Computed properties of LaZnAl2Ga (I4mm)

LaZnAl2Ga was derived from LaZnAl2Si (I4mm; itself a constructed crystal) by replacing Si by Ga.

The geometry is from r2SCAN (VASP, 500 eV cutoff) under symmetry constraints. Single-point runs followed with the hybrid HSE06 (VASP). Values from PBEsol (GPAW) and the machine-learned potential PET-OMAD-S follow a separate relaxation.

Computing times, on virtual CPUs of a shared Intel Xeon server
Method | k-points | One run
r2SCAN (VASP) | 10×10×10 | not given
r2SCAN (GPAW) | 10×10×10 | 4.4 min on 8 CPUs
PBEsol (GPAW) | 10×10×10 | 2.6 min on 2 CPUs
r2SCAN+D3(BJ) (VASP) | 10×10×10 | not given
r2SCAN-L (VASP) | 10×10×10 | not given
HSE06 (VASP) | 8×8×8 | not given
HSE03 (VASP) | 8×8×8 | not given
PET-OMAD-S | n/a | under 1 s on 1 CPU
One run is the wall time to compute the 5-atom cell from scratch, at fixed geometry with those k-points, plus any analysis of its bands, orbitals and charges, which differs between methods. HSE06 (VASP) takes its exact exchange from every second k-point along each axis. HSE03 (VASP) takes its exact exchange from every second k-point along each axis.

HSE06 tends to make a metal's bands too wide and its moments too large, so a GGA is often nearer to measurement. The density of states is a broadened average over interpolated bands, and can be 20% or more from the value at the Fermi level itself.

The crystal is tetragonal (I4mm). Its primitive cell in extended XYZ format, in Å:
5
Lattice="-4.2799 0 0 0 4.2799 0 2.1399 -2.1399 -5.433" pbc="T T T"
Al -2.14 0 -2.762
Al 0 2.14 -2.762
Ga 0 0 -4.305
Zn -2.14 2.14 -1.343
La 0 0 -0.046

Property | Method and value
Formation energy (eV/atom) | r2SCAN gives −0.556, PBEsol gives −0.496, PET-OMAD-S gives −0.439
Volume per atom (Å³) | r2SCAN gives 19.90, PBEsol gives 19.60, PET-OMAD-S gives 19.30
Bulk modulus (GPa) | PET-OMAD-S gives 72
Density of states at E_F (states/eV per atom) | r2SCAN gives 0.28, HSE06 gives 0.17, PBEsol gives 0.33

It has no band gap in r2SCAN. It has none in HSE06 or HSE03 either. RPA@r2SCAN in the program VASP has no result, as it didn't converge within the allowed steps.

At 0 K, PET-OMAD-S finds no imaginary vibration in a supercell of 40 atoms.